Relaxed surfaces of Mn2Ga3 (P4/m)

Miller indices refer to the conventional cell with roughly a = 6.1 Å, c = 3.8 Å. A slab's termination, or an adsorbate's site, needn't be the most stable one. Unless it was free, the lattice is the bulk crystal's, which may come from another functional.

A (121) slab with H added as an adsorbate (48 Ga, 1 H and 32 Mn atoms, net moment 0.1 μB), relaxed in RPBE with the first 40 atoms held:
81
Lattice="9.8232 0 0 -4.0054 13.4419 0 0 0 21.2343" pbc="T T F"
Ga 2.897 0.886 5.637
Ga 5.806 7.607 5.637
Ga 5.707 0.159 5.655
Ga 4.847 2.995 5.669
Ga -1.207 6.88 5.655
Ga -2.067 9.716 5.669
Ga 0.173 1.57 5.79
Ga -0.471 4.23 5.835
Ga 3.922 5.506 5.825
Ga 3.082 8.291 5.79
Ga 2.437 10.951 5.835
Ga -2.993 12.227 5.825
Mn 6.601 5.081 5.999
Mn 1.382 6.198 6.031
Mn -0.313 11.802 5.999
Mn 4.291 12.919 6.031
Mn 7.339 2.217 6.126
Mn 2.11 3.415 6.082
Mn 0.424 8.938 6.126
Mn 5.019 10.136 6.082
Ga 7.759 3.862 8.113
Ga 0.844 10.583 8.113
Mn 1.373 0.366 8.224
Ga 8.606 1.039 8.164
Ga 5.78 1.725 8.167
Ga 3.102 2.42 8.242
Ga 2.418 5.092 8.231
Ga 6.839 6.39 8.247
Mn 4.282 7.087 8.224
Ga 1.691 7.76 8.164
Ga -1.135 8.446 8.167
Ga 6.011 9.141 8.242
Ga 5.327 11.813 8.231
Ga -0.076 13.111 8.247
Mn 5.041 4.312 8.276
Mn -0.285 5.904 8.287
Mn -1.874 11.033 8.276
Mn 2.624 12.625 8.287
Mn 0.459 3.103 8.385
Mn 3.368 9.824 8.385
Mn 4.259 1.235 10.331
Mn 7.918 5.157 10.449
Mn 7.172 7.951 10.35
Mn 0.996 11.87 10.445
Mn 9.488 0.042 10.481
Ga 1.63 1.921 10.472
Mn 3.361 3.971 10.515
Ga 0.798 4.661 10.494
Ga 5.222 5.959 10.509
Mn 2.597 6.741 10.464
Ga 4.531 8.64 10.495
Mn 6.257 10.696 10.519
Ga 3.703 11.394 10.5
Ga -1.71 12.684 10.502
Ga 6.775 0.475 10.608
Ga 8.745 2.622 10.552
Ga 5.95 3.281 10.595
Ga -0.124 7.193 10.622
Ga 1.852 9.329 10.572
Ga -0.978 10.012 10.567
Mn 2.608 0.933 12.636
Mn 7.274 2.032 12.644
Mn 0.285 8.836 12.614
Mn 6.275 4.845 12.716
Mn 1.039 5.973 12.739
Mn 5.518 7.646 12.659
Mn -0.7 11.562 12.7
Ga 5.116 0.077 12.829
Mn 3.881 12.718 12.773
Ga 3.738 5.565 12.916
Ga -1.715 6.823 12.908
Ga -2.378 9.479 12.943
Ga -3.226 12.28 12.923
Ga -0.012 1.401 12.974
Ga 4.586 2.742 12.954
Ga 1.902 3.486 13.106
Ga -0.967 4.166 13.076
Ga 2.783 8.067 13.066
Ga 4.724 10.186 13.106
Ga 1.892 10.893 13.079
H 7.613 0.724 13.741

A (121) slab with OH added as an adsorbate (48 Ga, 1 H, 32 Mn and 1 O atoms, net moment 0.8 μB), relaxed in RPBE with the first 40 atoms held:
82
Lattice="9.8232 0 0 -4.0054 13.4419 0 0 0 21.2343" pbc="T T F"
Ga 2.897 0.886 5.637
Ga 5.806 7.607 5.637
Ga 5.707 0.159 5.655
Ga 4.847 2.995 5.669
Ga -1.207 6.88 5.655
Ga -2.067 9.716 5.669
Ga 0.173 1.57 5.79
Ga -0.471 4.23 5.835
Ga 3.922 5.506 5.825
Ga 3.082 8.291 5.79
Ga 2.437 10.951 5.835
Ga -2.993 12.227 5.825
Mn 6.601 5.081 5.999
Mn 1.382 6.198 6.031
Mn -0.313 11.802 5.999
Mn 4.291 12.919 6.031
Mn 7.339 2.217 6.126
Mn 2.11 3.415 6.082
Mn 0.424 8.938 6.126
Mn 5.019 10.136 6.082
Ga 7.759 3.862 8.113
Ga 0.844 10.583 8.113
Mn 1.373 0.366 8.224
Ga 8.606 1.039 8.164
Ga 5.78 1.725 8.167
Ga 3.102 2.42 8.242
Ga 2.418 5.092 8.231
Ga 6.839 6.39 8.247
Mn 4.282 7.087 8.224
Ga 1.691 7.76 8.164
Ga -1.135 8.446 8.167
Ga 6.011 9.141 8.242
Ga 5.327 11.813 8.231
Ga -0.076 13.111 8.247
Mn 5.041 4.312 8.276
Mn -0.285 5.904 8.287
Mn -1.874 11.033 8.276
Mn 2.624 12.625 8.287
Mn 0.459 3.103 8.385
Mn 3.368 9.824 8.385
Mn 7.17 7.963 10.347
Mn 4.274 1.218 10.442
Mn 9.51 0.003 10.452
Ga 6.867 0.53 10.512
Ga 1.642 1.909 10.511
Ga 5.948 3.314 10.547
Mn 3.351 3.981 10.505
Ga 0.8 4.668 10.489
Mn 7.923 5.157 10.451
Ga 5.21 5.971 10.495
Mn 2.583 6.748 10.46
Ga 4.518 8.634 10.479
Mn 6.245 10.678 10.487
Ga 3.688 11.381 10.465
Mn 1.003 11.909 10.538
Ga -1.69 12.689 10.528
Ga 8.804 2.612 10.581
Ga -0.133 7.196 10.616
Ga 1.835 9.331 10.559
Ga -0.977 10.033 10.596
Mn 7.208 2.143 12.575
Mn 5.502 7.629 12.635
Mn 0.279 8.808 12.624
Mn 6.249 4.872 12.689
Mn 1.015 5.976 12.733
Mn 3.887 12.666 12.686
Ga 5.422 0.171 12.82
Mn 2.509 0.966 12.756
Mn -0.763 11.517 12.819
Ga -3.348 12.218 12.8
Ga 4.554 2.807 12.883
Ga 3.702 5.543 12.897
Ga -1.727 6.82 12.899
Ga -2.418 9.447 12.926
Ga -0.188 1.31 13.094
Ga 1.802 3.487 13.134
Ga -0.997 4.181 13.079
Ga 2.77 8.033 13.063
Ga 4.69 10.136 13.094
Ga 1.93 10.839 13.052
O -0.354 13.153 14.048
H -0.386 13.165 15.019

A (121) slab with OH added as an adsorbate (48 Ga, 1 H, 32 Mn and 1 O atoms, net moment 1.5 μB), relaxed in RPBE with the first 40 atoms held:
82
Lattice="9.8232 0 0 -4.0054 13.4419 0 0 0 21.2343" pbc="T T F"
Ga 2.897 0.886 5.637
Ga 5.806 7.607 5.637
Ga 5.707 0.159 5.655
Ga 4.847 2.995 5.669
Ga -1.207 6.88 5.655
Ga -2.067 9.716 5.669
Ga 0.173 1.57 5.79
Ga -0.471 4.23 5.835
Ga 3.922 5.506 5.825
Ga 3.082 8.291 5.79
Ga 2.437 10.951 5.835
Ga -2.993 12.227 5.825
Mn 6.601 5.081 5.999
Mn 1.382 6.198 6.031
Mn -0.313 11.802 5.999
Mn 4.291 12.919 6.031
Mn 7.339 2.217 6.126
Mn 2.11 3.415 6.082
Mn 0.424 8.938 6.126
Mn 5.019 10.136 6.082
Ga 7.759 3.862 8.113
Ga 0.844 10.583 8.113
Mn 1.373 0.366 8.224
Ga 8.606 1.039 8.164
Ga 5.78 1.725 8.167
Ga 3.102 2.42 8.242
Ga 2.418 5.092 8.231
Ga 6.839 6.39 8.247
Mn 4.282 7.087 8.224
Ga 1.691 7.76 8.164
Ga -1.135 8.446 8.167
Ga 6.011 9.141 8.242
Ga 5.327 11.813 8.231
Ga -0.076 13.111 8.247
Mn 5.041 4.312 8.276
Mn -0.285 5.904 8.287
Mn -1.874 11.033 8.276
Mn 2.624 12.625 8.287
Mn 0.459 3.103 8.385
Mn 3.368 9.824 8.385
Mn 4.257 1.224 10.35
Mn 7.184 7.962 10.377
Mn 0.994 11.873 10.45
Mn 9.505 0.019 10.459
Ga 1.622 1.919 10.49
Mn 3.357 3.975 10.529
Ga 0.797 4.662 10.496
Mn 7.941 5.172 10.496
Ga 5.217 5.968 10.51
Mn 2.58 6.755 10.491
Ga 4.536 8.644 10.471
Ga 1.849 9.349 10.541
Mn 6.26 10.7 10.493
Ga 3.705 11.387 10.488
Ga -1.707 12.686 10.498
Ga 6.783 0.467 10.598
Ga 8.761 2.601 10.566
Ga 5.944 3.29 10.551
Ga -0.121 7.205 10.606
Ga -0.975 10.016 10.583
Mn 2.594 0.904 12.645
Mn 7.158 2.069 12.593
Mn 5.457 7.712 12.639
Mn 0.385 8.89 12.629
Mn 6.181 4.755 12.683
Mn -0.679 11.585 12.726
Mn 3.923 12.716 12.724
Mn 1.067 5.884 12.801
Ga 7.747 6.727 12.817
Ga 5.176 0.101 12.888
Ga 4.52 2.735 12.948
Ga 3.716 5.553 12.934
Ga -2.437 9.536 12.902
Ga -3.215 12.29 12.897
Ga -1.049 4.077 13.038
Ga 2.889 8.129 13
Ga -0.154 1.328 13.053
Ga 1.819 3.388 13.128
Ga 4.741 10.239 13.095
Ga 1.942 10.943 13.077
O -0.285 7.22 13.828
H -0.357 7.289 14.797

A (121) slab with OH added as an adsorbate (48 Ga, 1 H, 32 Mn and 1 O atoms, net moment 0.7 μB), relaxed in RPBE with the first 40 atoms held:
82
Lattice="9.8232 0 0 -4.0054 13.4419 0 0 0 21.2343" pbc="T T F"
Ga 2.897 0.886 5.637
Ga 5.806 7.607 5.637
Ga 5.707 0.159 5.655
Ga 4.847 2.995 5.669
Ga -1.207 6.88 5.655
Ga -2.067 9.716 5.669
Ga 0.173 1.57 5.79
Ga -0.471 4.23 5.835
Ga 3.922 5.506 5.825
Ga 3.082 8.291 5.79
Ga 2.437 10.951 5.835
Ga -2.993 12.227 5.825
Mn 6.601 5.081 5.999
Mn 1.382 6.198 6.031
Mn -0.313 11.802 5.999
Mn 4.291 12.919 6.031
Mn 7.339 2.217 6.126
Mn 2.11 3.415 6.082
Mn 0.424 8.938 6.126
Mn 5.019 10.136 6.082
Ga 7.759 3.862 8.113
Ga 0.844 10.583 8.113
Mn 1.373 0.366 8.224
Ga 8.606 1.039 8.164
Ga 5.78 1.725 8.167
Ga 3.102 2.42 8.242
Ga 2.418 5.092 8.231
Ga 6.839 6.39 8.247
Mn 4.282 7.087 8.224
Ga 1.691 7.76 8.164
Ga -1.135 8.446 8.167
Ga 6.011 9.141 8.242
Ga 5.327 11.813 8.231
Ga -0.076 13.111 8.247
Mn 5.041 4.312 8.276
Mn -0.285 5.904 8.287
Mn -1.874 11.033 8.276
Mn 2.624 12.625 8.287
Mn 0.459 3.103 8.385
Mn 3.368 9.824 8.385
Mn 4.253 1.235 10.305
Mn 7.169 7.937 10.35
Mn 7.91 5.141 10.444
Mn 0.984 11.859 10.437
Mn 9.468 0.055 10.523
Ga 1.626 1.924 10.459
Mn 3.369 3.973 10.507
Ga 0.796 4.647 10.505
Ga 5.222 5.952 10.505
Mn 2.599 6.738 10.468
Ga 4.531 8.639 10.493
Mn 6.255 10.693 10.516
Ga 3.704 11.405 10.537
Ga -1.714 12.681 10.491
Ga 8.707 2.627 10.573
Ga 5.952 3.266 10.616
Ga -0.125 7.177 10.609
Ga 1.85 9.33 10.579
Ga -0.984 9.995 10.553
Ga 6.769 0.483 10.657
Mn 2.611 0.93 12.605
Mn 5.512 7.625 12.648
Mn 0.26 8.803 12.605
Ga 5.002 0.005 12.701
Mn 6.278 4.848 12.728
Mn 1.047 5.985 12.738
Mn -0.751 11.504 12.687
Mn 7.289 2.033 12.848
Ga 0.104 1.508 12.906
Ga 4.581 2.717 12.941
Ga 3.746 5.569 12.923
Ga -1.723 6.822 12.894
Ga -2.404 9.46 12.939
Ga -3.238 12.292 12.885
Mn 3.812 12.639 12.902
Ga 1.952 3.52 13.113
Ga -0.942 4.195 13.078
Ga 2.768 8.052 13.063
Ga 4.713 10.133 13.119
Ga 1.828 10.842 13.097
O 7.632 0.614 14.343
H 6.877 0.477 14.94

A (121) slab (48 Ga and 32 Mn atoms), relaxed in RPBE with the first 40 atoms held:
80
Lattice="9.8232 0 0 -4.0054 13.4419 0 0 0 21.2343" pbc="T T F"
Ga 2.897 0.886 5.637
Ga 5.806 7.607 5.637
Ga 5.707 0.159 5.655
Ga 4.847 2.995 5.669
Ga -1.207 6.88 5.655
Ga -2.067 9.716 5.669
Ga 0.173 1.57 5.79
Ga -0.471 4.23 5.835
Ga 3.922 5.506 5.825
Ga 3.082 8.291 5.79
Ga 2.437 10.951 5.835
Ga -2.993 12.227 5.825
Mn 6.601 5.081 5.999
Mn 1.382 6.198 6.031
Mn -0.313 11.802 5.999
Mn 4.291 12.919 6.031
Mn 7.339 2.217 6.126
Mn 2.11 3.415 6.082
Mn 0.424 8.938 6.126
Mn 5.019 10.136 6.082
Ga 7.759 3.862 8.113
Ga 0.844 10.583 8.113
Mn 1.373 0.366 8.224
Ga 8.606 1.039 8.164
Ga 5.78 1.725 8.167
Ga 3.102 2.42 8.242
Ga 2.418 5.092 8.231
Ga 6.839 6.39 8.247
Mn 4.282 7.087 8.224
Ga 1.691 7.76 8.164
Ga -1.135 8.446 8.167
Ga 6.011 9.141 8.242
Ga 5.327 11.813 8.231
Ga -0.076 13.111 8.247
Mn 5.041 4.312 8.276
Mn -0.285 5.904 8.287
Mn -1.874 11.033 8.276
Mn 2.624 12.625 8.287
Mn 0.459 3.103 8.385
Mn 3.368 9.824 8.385
Mn 4.263 1.232 10.347
Mn 7.171 7.952 10.347
Mn 7.915 5.15 10.448
Mn 1 11.871 10.448
Mn 9.503 0.022 10.459
Ga 1.622 1.913 10.493
Mn 3.347 3.969 10.513
Ga 0.792 4.664 10.488
Ga 5.212 5.963 10.505
Mn 2.587 6.743 10.46
Ga 4.53 8.634 10.493
Mn 6.254 10.69 10.513
Ga 3.7 11.385 10.488
Ga -1.703 12.683 10.505
Ga 6.785 0.473 10.622
Ga 8.767 2.607 10.568
Ga 5.937 3.295 10.572
Ga -0.13 7.193 10.624
Ga 1.85 9.328 10.568
Ga -0.978 10.015 10.573
Mn 7.209 2.118 12.611
Mn 0.294 8.838 12.614
Mn 2.611 0.919 12.655
Mn 6.249 4.857 12.711
Mn 1.026 5.973 12.737
Mn 5.52 7.64 12.655
Mn -0.665 11.577 12.714
Mn 3.935 12.694 12.735
Ga 5.196 0.106 12.904
Ga 4.549 2.762 12.945
Ga 3.709 5.549 12.909
Ga -1.721 6.826 12.905
Ga -2.367 9.483 12.949
Ga -3.207 12.27 12.908
Ga -0.123 1.338 13.068
Ga 1.828 3.449 13.101
Ga -0.985 4.175 13.078
Ga 2.786 8.059 13.068
Ga 4.737 10.17 13.101
Ga 1.925 10.895 13.078
